Relaxed structures from a DFT study of (CH3)3CNH2 adsorbed on Mo(321)

They can include metastable forms and reference structures, such as a clean host or a free molecule. Learned potentials proposed many of the starting structures, and made any amorphous part.

A slab (C4H11Mo66N), relaxed in rev-vdW-DF2 with the first 30 atoms held:
82
Lattice="9.9571 0 0 -1.9914 11.1768 0 0 0 27.5" pbc="T T F"
Mo 0 0 6
Mo 7.966 1.863 6
Mo 5.974 3.726 6
Mo 3.983 5.588 6
Mo 1.991 7.451 6
Mo 0 9.314 6
Mo 2.987 0.532 6.841
Mo 0.996 2.395 6.841
Mo 8.961 4.258 6.841
Mo 6.97 6.121 6.841
Mo 4.978 7.983 6.841
Mo 2.987 9.846 6.841
Mo 5.974 1.065 7.683
Mo 3.983 2.927 7.683
Mo 1.991 4.79 7.683
Mo 0 6.653 7.683
Mo 7.966 8.516 7.683
Mo 5.974 10.379 7.683
Mo 8.961 1.597 8.525
Mo 6.97 3.46 8.525
Mo 4.978 5.322 8.525
Mo 2.987 7.185 8.525
Mo 0.996 9.048 8.525
Mo -0.996 10.911 8.525
Mo 3.983 0.266 9.366
Mo 1.991 2.129 9.366
Mo 0 3.992 9.366
Mo 7.966 5.854 9.366
Mo 5.974 7.717 9.366
Mo 3.983 9.58 9.366
Mo 6.992 0.792 10.214
Mo 5.001 2.657 10.218
Mo 3.011 4.517 10.215
Mo 1.017 6.378 10.217
Mo -0.977 8.237 10.215
Mo 6.99 10.103 10.216
Mo 0.037 1.302 11.068
Mo 8.004 3.168 11.068
Mo 6.02 5.034 11.07
Mo 4.027 6.893 11.07
Mo 2.031 8.753 11.067
Mo 0.037 10.613 11.071
Mo 3.022 1.844 11.905
Mo 1.035 3.702 11.901
Mo -0.964 5.567 11.906
Mo 7.011 7.433 11.9
Mo 5.002 9.299 11.879
Mo 3.023 11.159 11.902
Mo 7.989 0.519 12.768
Mo 6.003 2.385 12.769
Mo 4.017 4.245 12.774
Mo 2.028 6.1 12.774
Mo 0.017 7.952 12.792
Mo 7.979 9.826 12.769
Mo 0.966 1.083 13.489
Mo 8.933 2.933 13.481
Mo 6.955 4.835 13.494
Mo 4.985 6.681 13.48
Mo 2.954 8.536 13.473
Mo 0.961 10.398 13.479
Mo 3.959 1.571 14.226
Mo 1.972 3.422 14.224
Mo -0.015 5.277 14.225
Mo 5.962 9.024 14.212
Mo 3.931 10.91 14.207
Mo 8.061 7.15 14.316
H -1.189 9.209 15.846
N -1.435 8.286 16.249
H 5.716 8.346 16.361
H 6.502 10.02 16.356
H -0.541 7.884 16.563
C 6.313 9.092 16.942
H 6.897 6.415 17.279
C 7.62 8.462 17.431
H 5.67 9.387 17.785
C 7.352 7.081 18.029
H -1.467 10.38 18.004
H 8.287 6.616 18.38
C -1.658 9.389 18.446
H -0.696 8.967 18.775
H 6.669 7.162 18.887
H 7.665 9.525 19.334

A slab (C4H11Mo66N), relaxed in rev-vdW-DF2 with the first 30 atoms held:
82
Lattice="9.9571 0 0 -1.9914 11.1768 0 0 0 27.5" pbc="T T F"
Mo 0 0 6
Mo 7.966 1.863 6
Mo 5.974 3.726 6
Mo 3.983 5.588 6
Mo 1.991 7.451 6
Mo 0 9.314 6
Mo 2.987 0.532 6.841
Mo 0.996 2.395 6.841
Mo 8.961 4.258 6.841
Mo 6.97 6.121 6.841
Mo 4.978 7.983 6.841
Mo 2.987 9.846 6.841
Mo 5.974 1.065 7.683
Mo 3.983 2.927 7.683
Mo 1.991 4.79 7.683
Mo 0 6.653 7.683
Mo 7.966 8.516 7.683
Mo 5.974 10.379 7.683
Mo 8.961 1.597 8.525
Mo 6.97 3.46 8.525
Mo 4.978 5.322 8.525
Mo 2.987 7.185 8.525
Mo 0.996 9.048 8.525
Mo -0.996 10.911 8.525
Mo 3.983 0.266 9.366
Mo 1.991 2.129 9.366
Mo 0 3.992 9.366
Mo 7.966 5.854 9.366
Mo 5.974 7.717 9.366
Mo 3.983 9.58 9.366
Mo 6.992 0.792 10.214
Mo 5.001 2.657 10.218
Mo 3.011 4.517 10.215
Mo 1.017 6.378 10.217
Mo -0.978 8.237 10.215
Mo 6.99 10.102 10.216
Mo 0.037 1.302 11.068
Mo 8.004 3.168 11.068
Mo 6.019 5.034 11.07
Mo 4.026 6.893 11.07
Mo 2.031 8.753 11.067
Mo 0.037 10.613 11.071
Mo 3.022 1.844 11.905
Mo 1.035 3.702 11.901
Mo -0.964 5.567 11.905
Mo 7.011 7.433 11.9
Mo 5.002 9.299 11.879
Mo 3.022 11.159 11.902
Mo 7.989 0.518 12.768
Mo 6.002 2.385 12.769
Mo 4.017 4.245 12.774
Mo 2.027 6.1 12.774
Mo 0.017 7.952 12.792
Mo 7.978 9.826 12.769
Mo 0.965 1.083 13.489
Mo 8.933 2.933 13.481
Mo 6.955 4.835 13.494
Mo 4.984 6.681 13.48
Mo 2.954 8.536 13.473
Mo 0.96 10.398 13.479
Mo 3.959 1.571 14.226
Mo 1.972 3.422 14.224
Mo -0.015 5.277 14.225
Mo 5.961 9.024 14.212
Mo 3.93 10.91 14.207
Mo 8.061 7.15 14.316
H -1.2 9.207 15.853
N -1.443 8.282 16.252
H 5.709 8.329 16.356
H 6.486 10.009 16.366
H -0.548 7.881 16.567
C 6.299 9.075 16.944
H 6.895 6.4 17.274
C 7.609 8.45 17.433
H 5.652 9.36 17.786
C 7.346 7.066 18.027
H -1.488 10.37 18.014
H 8.282 6.603 18.377
C 8.281 9.377 18.453
H -0.713 8.958 18.782
H 6.662 7.141 18.884
H 7.645 9.507 19.34

A slab (C4H11Mo66N), relaxed in rev-vdW-DF2 with the first 30 atoms held:
82
Lattice="9.9571 0 0 -1.9914 11.1768 0 0 0 27.5" pbc="T T F"
Mo 0 0 6
Mo 7.966 1.863 6
Mo 5.974 3.726 6
Mo 3.983 5.588 6
Mo 1.991 7.451 6
Mo 0 9.314 6
Mo 2.987 0.532 6.841
Mo 0.996 2.395 6.841
Mo 8.961 4.258 6.841
Mo 6.97 6.121 6.841
Mo 4.978 7.983 6.841
Mo 2.987 9.846 6.841
Mo 5.974 1.065 7.683
Mo 3.983 2.927 7.683
Mo 1.991 4.79 7.683
Mo 0 6.653 7.683
Mo 7.966 8.516 7.683
Mo 5.974 10.379 7.683
Mo 8.961 1.597 8.525
Mo 6.97 3.46 8.525
Mo 4.978 5.322 8.525
Mo 2.987 7.185 8.525
Mo 0.996 9.048 8.525
Mo -0.996 10.911 8.525
Mo 3.983 0.266 9.366
Mo 1.991 2.129 9.366
Mo 0 3.992 9.366
Mo 7.966 5.854 9.366
Mo 5.974 7.717 9.366
Mo 3.983 9.58 9.366
Mo 6.989 0.786 10.216
Mo 5.001 2.656 10.213
Mo 3.009 4.519 10.216
Mo 1.019 6.381 10.218
Mo -0.974 8.241 10.217
Mo 6.987 10.1 10.217
Mo 0.037 1.296 11.069
Mo 8.003 3.164 11.065
Mo 6.015 5.031 11.066
Mo 4.024 6.896 11.072
Mo 2.035 8.759 11.07
Mo 0.035 10.616 11.068
Mo 3.02 1.847 11.9
Mo 1.033 3.704 11.904
Mo -0.956 5.566 11.9
Mo 7.01 7.431 11.906
Mo 5.006 9.294 11.912
Mo 3.011 11.161 11.867
Mo 7.975 0.505 12.771
Mo 5.996 2.376 12.762
Mo 4.012 4.246 12.772
Mo 2.027 6.106 12.771
Mo 0.038 7.966 12.776
Mo 7.987 9.816 12.788
Mo 0.948 1.084 13.487
Mo 8.934 2.94 13.476
Mo 6.946 4.801 13.483
Mo 4.966 6.675 13.489
Mo 2.975 8.567 13.49
Mo 0.983 10.4 13.473
Mo 3.926 1.589 14.198
Mo 1.964 3.431 14.224
Mo -0.023 5.292 14.223
Mo 7.966 7.133 14.233
Mo 6.012 8.967 14.266
Mo 3.996 10.899 14.268
H 7.573 1.046 15.893
N 6.729 0.576 16.263
H 6.784 10.058 16.317
H 5.26 9.007 16.377
H 6.11 1.338 16.567
C 5.927 9.713 16.935
H 3.191 9.85 17.328
C 5.095 10.898 17.44
H 6.346 9.132 17.769
H 8.842 0.902 17.972
C 3.793 10.402 18.068
H 5.182 0.068 18.441
C 7.907 0.55 18.435
H 7.336 1.429 18.772
H 4.005 9.733 18.914
H 6.175 11.128 19.32

A slab (C4H11Mo66N), relaxed in rev-vdW-DF2 with the first 30 atoms held:
82
Lattice="9.9571 0 0 -1.9914 11.1768 0 0 0 27.5" pbc="T T F"
Mo 0 0 6
Mo 7.966 1.863 6
Mo 5.974 3.726 6
Mo 3.983 5.588 6
Mo 1.991 7.451 6
Mo 0 9.314 6
Mo 2.987 0.532 6.841
Mo 0.996 2.395 6.841
Mo 8.961 4.258 6.841
Mo 6.97 6.121 6.841
Mo 4.978 7.983 6.841
Mo 2.987 9.846 6.841
Mo 5.974 1.065 7.683
Mo 3.983 2.927 7.683
Mo 1.991 4.79 7.683
Mo 0 6.653 7.683
Mo 7.966 8.516 7.683
Mo 5.974 10.379 7.683
Mo 8.961 1.597 8.525
Mo 6.97 3.46 8.525
Mo 4.978 5.322 8.525
Mo 2.987 7.185 8.525
Mo 0.996 9.048 8.525
Mo -0.996 10.911 8.525
Mo 3.983 0.266 9.366
Mo 1.991 2.129 9.366
Mo 0 3.992 9.366
Mo 7.966 5.854 9.366
Mo 5.974 7.717 9.366
Mo 3.983 9.58 9.366
Mo 6.992 0.793 10.216
Mo 5.002 2.656 10.218
Mo 3.01 4.515 10.217
Mo 1.013 6.375 10.217
Mo -0.977 8.238 10.216
Mo 6.993 10.108 10.213
Mo 0.041 1.306 11.066
Mo 8.007 3.17 11.072
Mo 6.018 5.033 11.07
Mo 4.018 6.891 11.068
Mo 2.029 8.748 11.069
Mo 0.037 10.615 11.065
Mo 3.027 1.841 11.9
Mo 1.035 3.706 11.906
Mo -0.968 5.568 11.912
Mo 6.994 7.435 11.868
Mo 5.012 9.298 11.899
Mo 3.024 11.156 11.904
Mo 7.996 0.52 12.772
Mo 6.01 2.38 12.771
Mo 4.021 4.241 12.776
Mo 2.013 6.091 12.788
Mo 0.009 7.957 12.77
Mo 7.987 9.827 12.761
Mo 0.972 1.076 13.483
Mo 8.949 2.95 13.489
Mo 6.958 4.841 13.49
Mo 4.966 6.674 13.473
Mo 2.94 8.535 13.486
Mo 0.968 10.392 13.476
Mo 3.96 1.566 14.223
Mo 1.992 3.407 14.233
Mo 5.918 9.04 14.198
Mo 3.956 10.882 14.224
Mo 0.039 5.242 14.266
Mo 7.98 7.174 14.268
H -0.391 8.513 15.876
H 0.824 6.352 16.299
N -1.229 8.038 16.256
H -0.696 5.296 16.382
H 8.107 8.798 16.562
C -0.026 6.008 16.928
H 7.2 6.138 17.348
C -0.856 7.193 17.435
H 0.406 5.434 17.761
H 0.901 8.384 17.94
C 7.807 6.695 18.079
C -0.028 8.03 18.416
H 7.206 7.538 18.454
H -0.598 8.909 18.753
H 8.031 6.032 18.926
H 0.244 7.438 19.301

A slab (C4H11Mo66N), relaxed in rev-vdW-DF2 with the first 30 atoms held:
82
Lattice="9.9571 0 0 -1.9914 11.1768 0 0 0 27.5" pbc="T T F"
Mo 0 0 6
Mo 7.966 1.863 6
Mo 5.974 3.726 6
Mo 3.983 5.588 6
Mo 1.991 7.451 6
Mo 0 9.314 6
Mo 2.987 0.532 6.841
Mo 0.996 2.395 6.841
Mo 8.961 4.258 6.841
Mo 6.97 6.121 6.841
Mo 4.978 7.983 6.841
Mo 2.987 9.846 6.841
Mo 5.974 1.065 7.683
Mo 3.983 2.927 7.683
Mo 1.991 4.79 7.683
Mo 0 6.653 7.683
Mo 7.966 8.516 7.683
Mo 5.974 10.379 7.683
Mo 8.961 1.597 8.525
Mo 6.97 3.46 8.525
Mo 4.978 5.322 8.525
Mo 2.987 7.185 8.525
Mo 0.996 9.048 8.525
Mo -0.996 10.911 8.525
Mo 3.983 0.266 9.366
Mo 1.991 2.129 9.366
Mo 0 3.992 9.366
Mo 7.966 5.854 9.366
Mo 5.974 7.717 9.366
Mo 3.983 9.58 9.366
Mo 6.987 0.786 10.217
Mo 4.997 2.649 10.216
Mo 3.01 4.519 10.213
Mo 1.018 6.381 10.216
Mo -0.972 8.244 10.218
Mo 6.992 10.104 10.216
Mo 0.036 1.302 11.068
Mo 8.003 3.159 11.069
Mo 6.011 5.026 11.065
Mo 4.024 6.893 11.066
Mo 2.033 8.758 11.072
Mo 0.044 10.621 11.07
Mo 3.011 1.847 11.867
Mo 1.029 3.709 11.9
Mo -0.958 5.567 11.904
Mo 7.009 7.429 11.9
Mo 5.018 9.294 11.905
Mo 3.015 11.156 11.912
Mo 7.987 0.502 12.788
Mo 5.983 2.368 12.771
Mo 4.005 4.238 12.762
Mo 2.021 6.108 12.772
Mo 0.036 7.968 12.771
Mo 8.005 9.829 12.776
Mo 0.983 1.085 13.473
Mo 8.914 2.946 13.487
Mo 6.942 4.803 13.476
Mo 4.955 6.664 13.483
Mo 2.975 8.538 13.489
Mo 0.984 10.43 13.49
Mo 1.935 3.451 14.199
Mo -0.027 5.293 14.224
Mo 7.943 7.154 14.223
Mo 5.975 8.995 14.232
Mo 3.997 1.583 14.268
Mo 4.022 10.829 14.266
H 5.581 2.906 15.895
H 6.794 0.743 16.312
N 4.74 2.431 16.266
H 3.281 10.863 16.375
H 4.117 3.189 16.574
C 5.939 0.395 16.931
H 3.204 0.519 17.331
C 5.104 1.575 17.441
H 4.371 10.99 17.763
H 6.857 2.762 17.969
C 3.806 1.071 18.071
H 3.201 1.911 18.449
C 5.924 2.405 18.435
H 5.351 3.281 18.775
H 4.025 0.401 18.915
H 6.189 1.805 19.318
